Relaxed structures from a DFT study of B on C's site at the Si core of the basal 90° Shockley partial in SiC (P63mc)

They can include metastable forms and reference structures, such as a clean host or a free molecule. Learned potentials proposed many of the starting structures, and made any amorphous part.

The defect in the dipole's cell (BC447Si448, charge -1), relaxed in r2SCAN:
896
Lattice="19.5527 -20.1928 -1.5565 17.7566 20.1928 1.5522 0 0 12.3107" pbc="T T T"
Si 8.974 -2.387 -0.185
C 8.889 -5.504 -0.063
C 17.595 -17.964 -0.008
Si 19.376 -17.342 -0.006
C 19.46 -15.448 -0.009
Si 15.936 -14.798 -0.014
Si 21.245 -14.823 -0.011
C 15.971 -12.904 -0.012
C 21.286 -12.92 -0.013
Si 14.204 -12.277 -0.013
Si 19.513 -12.287 -0.012
Si 24.854 -12.309 -0.02
C 14.205 -10.4 -0.012
C 19.522 -10.394 -0.011
C 24.866 -10.398 -0.014
Si 12.429 -9.791 -0.014
Si 17.743 -9.764 -0.01
Si 23.085 -9.754 -0.012
Si 28.433 -9.76 -0.016
C 12.412 -7.915 -0.019
C 17.722 -7.871 -0.01
C 23.077 -7.844 -0.01
C 28.443 -7.833 -0.009
Si 8.883 -7.354 -0.035
Si 14.171 -7.284 -0.012
Si 19.491 -7.24 -0.009
Si 24.859 -7.196 -0.009
Si 30.235 -7.206 -0.017
C 14.13 -5.405 -0.009
C 19.437 -5.35 -0.008
C 24.83 -5.286 -0.003
C 30.262 -5.293 -0.02
Si 10.644 -4.888 -0.019
Si 5.408 -4.812 -0.021
Si 15.875 -4.749 -0.007
Si 21.202 -4.705 -0.009
Si 32.085 -4.693 -0.012
Si 26.621 -4.616 0.03
C 10.653 -3.056 -0.009
C 5.491 -2.926 -0.019
C 15.774 -2.857 0.001
C 21.086 -2.81 -0.011
C 32.171 -2.796 -0.016
Si 13.989 -2.255 0.003
Si 3.79 -2.237 0.01
Si 19.267 -2.197 -0.006
Si 24.645 -2.111 0.012
Si 30.381 -2.119 -0.021
C 13.784 -0.367 0.027
C 19.054 -0.312 -0.003
C 36.013 -0.303 -0.007
C 26.565 -2.685 0.091
C 4.056 -0.345 0.071
Si 5.932 0.243 0.122
Si 11.991 0.228 0.07
Si 27.169 0.548 0.374
Si 9.406 0.204 1.201
C 8.072 -3.028 1.362
Si 25.076 0.537 1.407
C 8.968 2.095 1.412
C 20.24 -17.979 1.535
C 22.123 -15.465 1.529
C 16.808 -15.432 1.527
Si 23.921 -14.85 1.522
Si 18.584 -14.809 1.526
C 13.324 -12.881 1.528
C 18.624 -12.911 1.527
C 23.956 -12.938 1.521
Si 16.855 -12.283 1.526
Si 22.179 -12.295 1.525
C 11.549 -10.406 1.527
C 16.861 -10.397 1.527
C 22.192 -10.393 1.527
C 27.54 -10.409 1.522
Si 9.772 -9.807 1.524
Si 15.084 -9.777 1.527
Si 20.409 -9.761 1.528
Si 25.761 -9.753 1.525
C 9.764 -7.941 1.511
C 15.064 -7.892 1.526
C 20.392 -7.861 1.529
C 25.762 -7.832 1.529
Si 11.53 -7.326 1.526
Si 16.824 -7.256 1.529
Si 22.168 -7.224 1.529
Si 27.549 -7.187 1.534
C 6.256 -5.455 1.515
C 11.509 -5.464 1.529
C 16.773 -5.37 1.532
C 22.119 -5.33 1.531
C 27.556 -5.271 1.547
Si 8.029 -4.877 1.457
Si 13.242 -4.788 1.529
Si 18.527 -4.725 1.532
Si 23.893 -4.673 1.533
Si 29.385 -4.658 1.534
C 2.89 -2.87 1.541
C 13.168 -2.896 1.541
C 18.412 -2.832 1.534
C 23.775 -2.78 1.535
C 29.453 -2.768 1.537
Si 6.373 -2.358 1.526
Si 11.396 -2.312 1.526
Si 16.61 -2.217 1.541
Si 21.94 -2.173 1.533
Si 33.118 -2.172 1.526
C 21.689 -0.292 1.531
C 33.364 -0.283 1.5
Si 19.892 0.329 1.54
Si 35.161 0.338 1.524
Si 29.93 0.395 1.519
C 14.38 2.177 1.55
C 19.721 2.221 1.542
Si 5.183 2.797 1.544
Si 10.752 2.757 1.515
Si 16.152 2.821 1.545
Si 21.466 2.865 1.54
Si 31.854 2.888 1.537
C 5.251 4.698 1.535
C 10.688 4.659 1.53
C 16.066 4.712 1.542
C 21.392 4.751 1.545
C 31.92 4.779 1.542
Si 7.057 5.308 1.508
Si 12.469 5.315 1.539
Si 17.837 5.355 1.542
C 7.079 7.23 1.526
C 12.444 7.225 1.54
C 17.796 7.25 1.543
C 23.116 7.284 1.547
C 28.42 7.333 1.549
Si 10.655 7.854 1.537
Si 16.012 7.869 1.543
Si 21.341 7.887 1.544
Si 26.648 7.918 1.55
C 10.658 9.771 1.541
C 16.006 9.764 1.544
C 21.327 9.766 1.542
C 26.641 9.78 1.539
Si 14.229 10.401 1.544
Si 19.557 10.396 1.543
Si 24.866 10.384 1.54
C 14.252 12.306 1.547
C 19.571 12.287 1.544
C 24.864 12.252 1.535
Si 16.04 12.93 1.546
Si 21.346 12.899 1.542
C 16.097 14.823 1.549
C 21.389 14.781 1.543
Si 17.891 15.451 1.549
Si 27.664 -2.089 1.607
C 11.155 -0.422 1.592
C 1.347 -0.316 1.55
C 16.39 -0.331 1.558
Si 3.152 0.303 1.567
Si 14.57 0.284 1.582
C 3.357 2.195 1.551
C 30.078 2.286 1.584
C 24.894 2.388 1.559
Si 26.647 2.996 1.61
C 26.657 4.854 1.579
Si 23.146 5.404 1.551
Si 28.422 5.467 1.552
C 18.006 17.347 1.555
Si 16.256 17.997 1.552
C 28.155 -0.239 1.738
C 6.746 -0.523 1.758
C 8.278 -0.527 2.471
Si 8.808 -2.358 2.905
Si 8.882 -7.34 3.045
C 8.878 -5.479 3.02
Si 10.618 -4.832 3.049
Si 24.683 -2.117 3.045
C 30.82 -0.252 3.016
C 24.402 -0.237 3.003
Si 32.563 0.361 3.05
Si 7.942 2.719 2.971
C 7.956 4.642 3.026
C 17.58 -17.964 3.065
Si 19.369 -17.341 3.069
C 19.455 -15.447 3.067
Si 15.947 -14.784 3.067
Si 21.242 -14.822 3.066
C 15.977 -12.897 3.067
C 21.284 -12.919 3.064
Si 14.206 -12.279 3.068
Si 19.511 -12.288 3.066
Si 24.856 -12.311 3.058
C 14.207 -10.403 3.067
C 19.521 -10.395 3.067
C 24.868 -10.399 3.063
Si 12.432 -9.794 3.064
Si 17.741 -9.767 3.067
Si 23.085 -9.755 3.066
Si 28.433 -9.76 3.064
C 12.419 -7.924 3.059
C 17.72 -7.873 3.068
C 23.077 -7.844 3.068
C 28.443 -7.832 3.074
Si 14.174 -7.284 3.063
Si 19.489 -7.241 3.068
Si 24.86 -7.198 3.068
Si 30.236 -7.206 3.076
C 14.133 -5.406 3.064
C 19.435 -5.351 3.071
C 24.832 -5.289 3.069
C 30.264 -5.293 3.085
Si 5.409 -4.818 3.065
Si 15.874 -4.746 3.07
Si 21.2 -4.707 3.07
Si 32.089 -4.697 3.074
Si 26.623 -4.619 3.075
C 5.497 -2.94 3.072
C 10.575 -2.937 3.056
C 15.77 -2.853 3.078
C 21.079 -2.815 3.071
C 32.185 -2.805 3.078
C 26.57 -2.688 3.078
Si 3.785 -2.247 3.08
Si 13.98 -2.248 3.085
Si 19.264 -2.198 3.074
Si 30.413 -2.11 3.07
C 13.699 -0.366 3.14
C 3.974 -0.349 3.109
C 19.043 -0.315 3.073
C 36.005 -0.302 3.075
Si 5.766 0.24 3.145
Si 0.505 0.322 3.093
Si 17.246 0.311 3.086
Si 22.551 0.361 3.05
C 6.071 2.131 3.066
C 11.662 2.119 3.086
C 17.067 2.204 3.082
C 22.344 2.247 3.084
C 32.713 2.255 3.076
Si 2.491 2.831 3.093
Si 13.452 2.782 3.089
Si 18.822 2.843 3.079
Si 24.062 2.931 3.105
Si 34.486 2.869 3.075
Si 29.275 2.997 3.097
C 13.376 4.68 3.08
C 18.738 4.731 3.081
C 24.024 4.804 3.103
C 29.295 4.854 3.085
Si 9.759 5.279 3.064
Si 15.156 5.335 3.082
Si 20.498 5.374 3.082
Si 25.778 5.448 3.109
Si 31.067 5.433 3.079
C 9.759 7.207 3.075
C 15.121 7.238 3.082
C 20.46 7.263 3.083
C 25.764 7.316 3.093
Si 7.979 7.864 3.069
Si 13.333 7.86 3.081
Si 18.682 7.878 3.082
Si 23.991 7.905 3.086
Si 29.308 7.921 3.083
C 13.332 9.765 3.083
C 18.671 9.765 3.082
C 23.981 9.772 3.08
Si 11.553 10.419 3.081
Si 16.898 10.399 3.082
Si 22.21 10.391 3.081
C 11.569 12.34 3.085
C 16.918 12.297 3.084
C 22.215 12.272 3.08
Si 13.367 12.95 3.085
Si 18.699 12.919 3.084
Si 23.989 12.868 3.073
C 13.414 14.847 3.086
C 18.754 14.808 3.086
Si 20.538 15.428 3.084
Si 15.222 15.468 3.087
C 15.331 17.364 3.089
Si 18.911 17.98 3.094
Si 11.82 0.219 3.187
C 27.519 2.381 3.152
Si 27.875 0.569 3.441
Si 8.34 0.213 4.293
C 8.058 -3.007 4.496
Si 29.971 0.543 4.471
C 8.797 2.081 4.502
C 20.239 -17.978 4.605
Si 22.041 -17.359 4.609
C 22.122 -15.463 4.603
C 16.806 -15.434 4.606
Si 18.583 -14.81 4.607
Si 23.92 -14.849 4.596
C 13.321 -12.888 4.607
C 18.624 -12.912 4.606
C 23.955 -12.938 4.596
Si 16.855 -12.283 4.607
Si 22.179 -12.294 4.602
C 11.55 -10.406 4.602
C 16.861 -10.397 4.606
C 22.192 -10.393 4.604
C 27.539 -10.41 4.599
Si 9.773 -9.808 4.599
Si 15.084 -9.776 4.605
Si 20.41 -9.76 4.605
Si 25.761 -9.753 4.603
C 9.765 -7.943 4.584
C 15.063 -7.89 4.604
C 20.394 -7.859 4.607
C 25.761 -7.83 4.608
Si 11.529 -7.323 4.589
Si 16.824 -7.256 4.606
Si 22.171 -7.221 4.607
Si 27.545 -7.177 4.613
C 6.257 -5.462 4.597
C 11.507 -5.458 4.582
C 16.772 -5.37 4.609
C 22.125 -5.324 4.608
C 27.535 -5.245 4.625
Si 8.021 -4.868 4.556
Si 13.248 -4.799 4.603
Si 18.526 -4.726 4.61
Si 23.904 -4.667 4.607
Si 29.34 -4.603 4.609
C 2.893 -2.865 4.621
C 13.182 -2.918 4.613
C 18.411 -2.833 4.613
C 23.808 -2.766 4.599
C 29.337 -2.633 4.605
Si 11.415 -2.365 4.626
Si 6.377 -2.299 4.608
Si 16.612 -2.217 4.617
Si 21.95 -2.171 4.603
Si 33.128 -2.173 4.609
C 1.363 -0.317 4.64
C 16.404 -0.331 4.624
C 21.689 -0.292 4.581
C 33.364 -0.283 4.605
Si 14.595 0.286 4.64
Si 19.89 0.328 4.602
Si 35.16 0.338 4.616
Si 25.116 0.389 4.6
C 3.373 2.189 4.634
C 14.396 2.18 4.623
C 19.713 2.22 4.617
C 24.95 2.287 4.633
C 30.139 2.393 4.621
Si 10.683 2.684 4.598
Si 5.204 2.782 4.627
Si 16.16 2.824 4.621
Si 21.456 2.866 4.618
Si 31.891 2.934 4.617
C 10.655 4.619 4.61
C 5.259 4.688 4.615
C 16.07 4.714 4.62
C 21.388 4.752 4.622
C 26.657 4.838 4.65
C 31.94 4.81 4.618
Si 7.065 5.295 4.588
Si 12.452 5.295 4.616
Si 17.839 5.356 4.62
Si 23.136 5.418 4.628
Si 28.424 5.448 4.631
C 7.082 7.222 4.604
C 12.436 7.214 4.618
C 17.798 7.251 4.621
C 23.11 7.293 4.625
C 28.423 7.319 4.623
Si 10.653 7.854 4.614
Si 16.013 7.87 4.62
Si 21.337 7.891 4.622
Si 26.649 7.915 4.627
C 10.658 9.771 4.619
C 16.007 9.764 4.621
C 21.325 9.768 4.62
C 26.642 9.777 4.616
Si 14.23 10.404 4.621
Si 19.556 10.397 4.621
Si 24.868 10.385 4.617
C 14.252 12.309 4.623
C 19.57 12.287 4.622
C 24.866 12.256 4.612
Si 16.04 12.931 4.623
Si 21.345 12.898 4.62
C 16.096 14.824 4.625
C 21.388 14.779 4.621
Si 17.891 15.452 4.626
C 18.006 17.349 4.632
Si 16.254 17.996 4.629
Si 27.379 -2.061 4.673
C 6.595 -0.403 4.687
Si 3.181 0.298 4.666
Si 26.664 2.975 4.677
C 11.025 -0.535 4.836
C 26.89 -0.232 4.795
C 9.483 -0.555 5.513
Si 8.974 -2.387 5.97
C 17.594 -17.963 6.135
Si 19.376 -17.342 6.143
C 19.46 -15.447 6.144
Si 15.936 -14.798 6.146
Si 21.245 -14.823 6.143
C 15.971 -12.904 6.145
C 21.286 -12.92 6.142
Si 14.204 -12.277 6.145
Si 19.513 -12.287 6.143
Si 24.854 -12.309 6.135
C 14.205 -10.4 6.142
C 19.522 -10.394 6.143
C 24.866 -10.398 6.141
Si 12.429 -9.791 6.142
Si 17.743 -9.765 6.144
Si 23.084 -9.755 6.143
Si 28.433 -9.76 6.139
C 12.412 -7.915 6.136
C 17.722 -7.871 6.144
C 23.077 -7.844 6.146
C 28.443 -7.833 6.146
Si 8.883 -7.354 6.12
Si 14.171 -7.284 6.143
Si 19.49 -7.24 6.146
Si 24.859 -7.197 6.147
Si 30.236 -7.206 6.138
C 8.889 -5.504 6.092
C 14.13 -5.405 6.146
C 19.437 -5.35 6.148
C 30.262 -5.292 6.134
Si 10.644 -4.888 6.136
Si 5.408 -4.812 6.134
Si 15.875 -4.749 6.149
Si 21.202 -4.705 6.147
Si 32.082 -4.689 6.144
C 10.653 -3.056 6.146
C 5.491 -2.926 6.136
C 21.086 -2.81 6.145
C 32.165 -2.786 6.139
Si 30.376 -2.106 6.126
C 24.231 -0.261 6.104
C 36.016 -0.304 6.148
C 30.644 -0.219 6.074
Si 22.489 0.352 6.13
Si 32.497 0.372 6.124
C 11.688 2.12 6.141
Si 7.954 2.723 6.09
C 7.959 4.645 6.125
Si 9.76 5.282 6.144
Si 7.979 7.863 6.146
C 24.829 -5.286 6.152
Si 26.62 -4.616 6.186
C 15.774 -2.857 6.156
C 26.562 -2.685 6.245
Si 13.989 -2.255 6.158
Si 3.79 -2.238 6.166
Si 19.266 -2.197 6.15
Si 24.643 -2.113 6.167
C 13.784 -0.367 6.182
C 4.057 -0.345 6.226
C 19.053 -0.312 6.153
Si 11.991 0.228 6.226
Si 0.501 0.324 6.166
Si 17.241 0.311 6.166
C 6.102 2.14 6.183
C 17.065 2.203 6.163
C 22.337 2.247 6.151
C 32.702 2.257 6.153
C 27.508 2.357 6.223
Si 13.465 2.794 6.153
Si 18.822 2.841 6.16
Si 24.058 2.935 6.153
Si 29.267 2.946 6.17
Si 34.482 2.866 6.158
C 13.381 4.687 6.155
C 18.738 4.729 6.16
C 24.021 4.806 6.158
C 29.289 4.823 6.166
Si 15.159 5.338 6.157
Si 20.499 5.373 6.161
Si 25.779 5.443 6.182
Si 31.06 5.422 6.162
C 9.759 7.21 6.152
C 15.123 7.239 6.158
C 20.46 7.263 6.161
C 25.764 7.312 6.167
Si 13.334 7.859 6.156
Si 18.682 7.878 6.16
Si 23.992 7.903 6.163
Si 29.308 7.922 6.159
C 13.334 9.763 6.158
C 18.671 9.765 6.16
C 23.981 9.772 6.157
Si 11.556 10.414 6.158
Si 16.898 10.399 6.16
Si 22.21 10.39 6.159
C 11.575 12.329 6.163
C 16.918 12.297 6.162
C 22.216 12.271 6.158
Si 13.369 12.948 6.164
Si 18.699 12.919 6.162
Si 23.99 12.866 6.153
C 13.419 14.846 6.167
C 18.754 14.809 6.164
Si 20.539 15.431 6.163
Si 15.225 15.467 6.166
C 15.337 17.363 6.169
Si 18.914 17.981 6.174
Si 5.933 0.243 6.277
Si 27.169 0.541 6.523
Si 9.406 0.204 7.357
C 8.072 -3.028 7.518
Si 8.029 -4.878 7.612
Si 25.079 0.54 7.56
C 8.968 2.095 7.568
C 20.237 -17.979 7.687
C 22.123 -15.465 7.684
C 16.813 -15.429 7.681
Si 23.921 -14.85 7.677
Si 18.586 -14.808 7.681
C 13.326 -12.88 7.683
C 18.627 -12.91 7.681
C 23.955 -12.938 7.676
Si 16.858 -12.279 7.682
Si 22.179 -12.294 7.68
C 11.548 -10.409 7.681
C 16.862 -10.394 7.681
C 22.192 -10.393 7.682
C 27.54 -10.409 7.678
Si 9.772 -9.808 7.679
Si 15.084 -9.777 7.682
Si 20.409 -9.761 7.683
Si 25.761 -9.753 7.68
C 9.764 -7.942 7.666
C 15.064 -7.892 7.681
C 20.392 -7.861 7.685
C 25.762 -7.832 7.685
Si 11.529 -7.326 7.681
Si 16.824 -7.257 7.684
Si 22.168 -7.224 7.685
Si 27.549 -7.187 7.69
C 6.256 -5.455 7.671
C 11.509 -5.464 7.684
C 16.773 -5.37 7.687
C 22.119 -5.33 7.687
C 27.556 -5.27 7.702
Si 13.242 -4.788 7.684
Si 18.527 -4.725 7.687
Si 23.894 -4.673 7.689
Si 29.385 -4.658 7.687
C 2.89 -2.87 7.696
C 13.168 -2.896 7.697
C 18.412 -2.832 7.69
C 23.776 -2.78 7.692
C 29.454 -2.768 7.684
Si 6.373 -2.358 7.681
Si 11.396 -2.312 7.681
Si 16.61 -2.217 7.697
Si 21.94 -2.173 7.689
Si 33.118 -2.171 7.683
C 11.155 -0.422 7.747
C 1.347 -0.316 7.706
C 16.39 -0.331 7.714
C 21.69 -0.292 7.687
C 33.366 -0.282 7.653
Si 3.153 0.303 7.723
Si 14.57 0.284 7.738
Si 19.893 0.329 7.696
Si 35.162 0.339 7.678
Si 29.927 0.395 7.677
C 3.357 2.195 7.706
C 14.38 2.177 7.705
C 19.721 2.221 7.698
C 30.08 2.286 7.686
C 24.897 2.39 7.701
Si 5.183 2.797 7.699
Si 10.752 2.757 7.67
Si 16.152 2.821 7.701
Si 21.467 2.865 7.696
Si 31.855 2.888 7.703
C 5.251 4.698 7.69
C 10.688 4.659 7.686
C 16.066 4.712 7.698
C 21.393 4.75 7.701
C 26.659 4.848 7.726
C 31.92 4.779 7.699
Si 7.057 5.308 7.663
Si 12.469 5.315 7.694
Si 17.837 5.355 7.698
Si 23.146 5.404 7.707
Si 28.421 5.466 7.7
C 7.079 7.23 7.682
C 12.444 7.225 7.696
C 17.796 7.25 7.699
C 23.116 7.284 7.703
C 28.42 7.333 7.692
Si 10.655 7.854 7.693
Si 16.012 7.87 7.698
Si 21.341 7.887 7.7
Si 26.648 7.918 7.702
C 10.658 9.771 7.697
C 16.006 9.764 7.699
C 21.327 9.766 7.698
C 26.641 9.78 7.694
Si 14.229 10.402 7.699
Si 19.557 10.396 7.699
Si 24.866 10.384 7.695
C 14.252 12.306 7.701
C 19.571 12.287 7.7
C 24.864 12.252 7.69
Si 16.04 12.93 7.702
Si 21.346 12.899 7.697
C 16.097 14.823 7.704
C 21.389 14.781 7.698
Si 17.892 15.451 7.704
C 18.007 17.346 7.71
Si 16.257 17.996 7.707
Si 27.665 -2.089 7.76
Si 26.655 2.987 7.757
C 6.746 -0.523 7.913
C 28.153 -0.244 7.88
C 8.278 -0.527 8.627
Si 8.808 -2.358 9.061
C 30.826 -0.28 9.146
Si 7.942 2.719 9.127
C 17.584 -17.962 9.22
Si 19.369 -17.34 9.224
C 19.457 -15.446 9.222
Si 15.955 -14.773 9.222
Si 21.242 -14.822 9.221
C 15.986 -12.887 9.222
C 21.285 -12.919 9.22
Si 14.209 -12.281 9.223
Si 19.512 -12.287 9.221
Si 24.856 -12.311 9.213
C 14.208 -10.403 9.222
C 19.522 -10.394 9.222
C 24.868 -10.399 9.219
Si 12.432 -9.797 9.22
Si 17.742 -9.766 9.222
Si 23.085 -9.755 9.221
Si 28.433 -9.76 9.219
C 12.418 -7.926 9.215
C 17.721 -7.873 9.223
C 23.077 -7.844 9.223
C 28.442 -7.832 9.229
Si 8.882 -7.341 9.201
Si 14.173 -7.285 9.218
Si 19.489 -7.241 9.224
Si 24.86 -7.197 9.224
Si 30.236 -7.206 9.231
C 8.878 -5.48 9.175
C 14.133 -5.406 9.219
C 19.435 -5.351 9.226
C 24.833 -5.288 9.225
C 30.264 -5.294 9.239
Si 5.409 -4.818 9.22
Si 10.618 -4.833 9.204
Si 15.874 -4.747 9.226
Si 21.2 -4.706 9.226
Si 32.091 -4.7 9.23
Si 26.624 -4.617 9.231
C 5.496 -2.94 9.228
C 10.575 -2.937 9.211
C 15.77 -2.853 9.233
C 21.08 -2.815 9.226
C 32.189 -2.813 9.233
C 26.574 -2.687 9.234
Si 3.785 -2.247 9.235
Si 13.98 -2.249 9.24
Si 19.264 -2.198 9.229
Si 24.686 -2.115 9.2
Si 30.417 -2.118 9.217
C 19.044 -0.315 9.228
C 36.003 -0.301 9.23
C 24.408 -0.235 9.157
Si 0.503 0.323 9.248
Si 17.246 0.311 9.241
Si 22.555 0.361 9.205
Si 32.556 0.367 9.205
C 6.071 2.131 9.222
C 11.662 2.119 9.241
C 17.068 2.204 9.237
C 22.35 2.248 9.237
C 32.742 2.255 9.217
Si 2.489 2.831 9.247
Si 13.452 2.782 9.245
Si 18.823 2.843 9.235
Si 34.494 2.87 9.225
Si 29.27 3.004 9.231
C 7.955 4.642 9.181
C 13.376 4.68 9.236
C 18.738 4.731 9.236
C 29.288 4.875 9.221
Si 9.759 5.279 9.22
Si 15.156 5.335 9.238
Si 20.499 5.374 9.238
Si 31.066 5.431 9.242
C 9.758 7.207 9.23
C 15.121 7.238 9.237
C 20.461 7.263 9.238
C 25.768 7.312 9.246
Si 7.979 7.863 9.224
Si 13.333 7.86 9.237
Si 18.682 7.878 9.237
Si 23.994 7.903 9.241
Si 29.309 7.915 9.237
C 13.332 9.765 9.238
C 18.671 9.765 9.237
C 23.982 9.771 9.235
Si 11.553 10.419 9.236
Si 16.898 10.399 9.238
Si 22.211 10.39 9.236
C 11.569 12.341 9.24
C 16.918 12.297 9.24
C 22.216 12.271 9.235
Si 18.699 12.919 9.239
Si 23.99 12.868 9.229
Si 13.367 12.95 9.239
C 13.414 14.847 9.239
C 18.754 14.808 9.242
Si 20.538 15.428 9.24
Si 15.222 15.468 9.242
C 15.331 17.365 9.243
Si 18.911 17.981 9.25
C 13.699 -0.366 9.295
C 3.974 -0.349 9.265
Si 5.766 0.241 9.301
Si 11.82 0.219 9.342
C 27.502 2.365 9.286
Si 24.07 2.93 9.257
C 24.027 4.803 9.256
Si 25.785 5.442 9.263
Si 27.888 0.56 9.598
Si 8.34 0.213 10.448
Si 29.985 0.506 10.624
C 9.765 -7.944 10.739
Si 11.528 -7.324 10.744
C 11.507 -5.458 10.737
Si 8.02 -4.869 10.711
C 8.058 -3.007 10.651
C 21.691 -0.292 10.735
C 8.796 2.081 10.658
Si 7.064 5.295 10.743
C 20.236 -17.977 10.762
Si 22.039 -17.358 10.766
C 22.122 -15.463 10.759
C 16.812 -15.432 10.762
Si 18.585 -14.809 10.763
Si 23.92 -14.849 10.752
C 13.322 -12.887 10.763
C 18.627 -12.911 10.762
C 23.955 -12.938 10.752
Si 16.858 -12.279 10.762
Si 22.179 -12.294 10.757
C 11.549 -10.409 10.759
C 16.862 -10.394 10.763
C 22.192 -10.393 10.76
C 27.539 -10.411 10.755
Si 9.773 -9.809 10.754
Si 15.084 -9.775 10.76
Si 20.41 -9.76 10.761
Si 25.761 -9.753 10.758
C 15.063 -7.89 10.76
C 20.394 -7.859 10.762
C 25.761 -7.83 10.763
Si 16.824 -7.256 10.762
Si 22.171 -7.221 10.762
Si 27.545 -7.177 10.768
C 6.257 -5.462 10.752
C 16.772 -5.37 10.764
C 22.126 -5.324 10.764
C 27.536 -5.246 10.781
Si 13.248 -4.799 10.759
Si 18.527 -4.726 10.765
Si 23.905 -4.666 10.762
Si 29.341 -4.604 10.765
C 2.892 -2.865 10.776
C 13.182 -2.918 10.768
C 18.411 -2.833 10.768
C 23.81 -2.765 10.754
C 29.342 -2.64 10.761
Si 11.415 -2.365 10.781
Si 6.377 -2.299 10.764
Si 16.612 -2.217 10.772
Si 21.952 -2.17 10.758
Si 33.126 -2.173 10.764
Si 27.387 -2.057 10.83
C 6.595 -0.403 10.843
C 1.362 -0.316 10.796
C 16.404 -0.331 10.779
C 33.359 -0.282 10.76
Si 3.179 0.299 10.822
Si 14.595 0.286 10.796
Si 19.892 0.328 10.757
Si 35.155 0.341 10.771
Si 25.121 0.391 10.756
C 3.371 2.189 10.789
C 14.397 2.18 10.778
C 19.717 2.221 10.772
C 24.952 2.287 10.789
B 30.14 2.384 10.782
Si 10.683 2.684 10.754
Si 5.203 2.782 10.783
Si 16.16 2.824 10.776
Si 21.461 2.865 10.773
Si 31.917 2.943 10.774
Si 26.676 2.966 10.83
C 10.655 4.619 10.765
C 5.258 4.688 10.77
C 16.071 4.714 10.775
C 21.39 4.752 10.777
C 26.662 4.832 10.804
C 31.961 4.833 10.774
Si 12.452 5.295 10.771
Si 17.839 5.356 10.775
Si 23.141 5.416 10.783
Si 28.431 5.441 10.787
C 7.081 7.222 10.759
C 12.435 7.214 10.773
C 17.798 7.251 10.776
C 23.112 7.292 10.78
C 28.424 7.318 10.779
Si 10.653 7.854 10.77
Si 16.014 7.87 10.775
Si 21.339 7.89 10.777
Si 26.653 7.912 10.782
C 10.658 9.771 10.774
C 16.007 9.764 10.776
C 21.326 9.768 10.775
C 26.642 9.776 10.771
Si 14.23 10.404 10.776
Si 19.556 10.397 10.776
Si 24.868 10.384 10.773
C 14.252 12.309 10.778
C 19.57 12.287 10.777
C 24.866 12.256 10.767
Si 16.04 12.931 10.778
Si 21.345 12.898 10.775
C 16.096 14.824 10.78
C 21.388 14.779 10.777
Si 17.891 15.452 10.781
C 18.005 17.35 10.787
Si 16.252 17.997 10.785
C 11.025 -0.535 10.991
C 26.891 -0.229 10.958
C 9.483 -0.555 11.668
C 30.65 -0.253 12.249
Si 7.953 2.723 12.245
C 24.229 -0.26 12.26
Si 0.498 0.324 12.322
Si 17.241 0.311 12.321
Si 22.489 0.352 12.285
Si 32.49 0.377 12.278
C 6.101 2.14 12.338
C 11.688 2.12 12.297
C 17.065 2.203 12.318
C 22.34 2.247 12.308
C 32.733 2.255 12.325
Si 13.465 2.794 12.308
Si 18.823 2.841 12.314
Si 24.064 2.934 12.311
Si 34.491 2.866 12.319
Si 29.253 2.951 12.349
C 7.959 4.645 12.28
C 13.381 4.687 12.311
C 18.738 4.729 12.315
C 24.025 4.804 12.315
C 29.281 4.844 12.342
Si 9.759 5.282 12.299
Si 15.159 5.338 12.312
Si 20.5 5.373 12.316
Si 25.784 5.44 12.336
Si 31.058 5.419 12.31
C 9.759 7.21 12.307
C 15.123 7.239 12.313
C 20.461 7.262 12.316
C 25.767 7.311 12.323
Si 7.978 7.863 12.302
Si 13.334 7.859 12.311
Si 18.682 7.878 12.315
Si 23.994 7.902 12.318
Si 29.309 7.917 12.316
C 13.334 9.763 12.313
C 18.671 9.765 12.315
C 23.982 9.771 12.313
Si 11.555 10.414 12.314
Si 16.898 10.399 12.316
Si 22.21 10.39 12.314
C 11.575 12.329 12.318
C 16.918 12.297 12.317
C 22.216 12.27 12.313
Si 13.37 12.946 12.319
Si 18.699 12.919 12.317
Si 23.99 12.865 12.308
C 13.42 14.841 12.322
C 18.753 14.809 12.319
Si 20.539 15.431 12.318
Si 15.225 15.467 12.321
C 15.337 17.364 12.324
Si 18.913 17.981 12.33
C 27.481 2.364 12.406
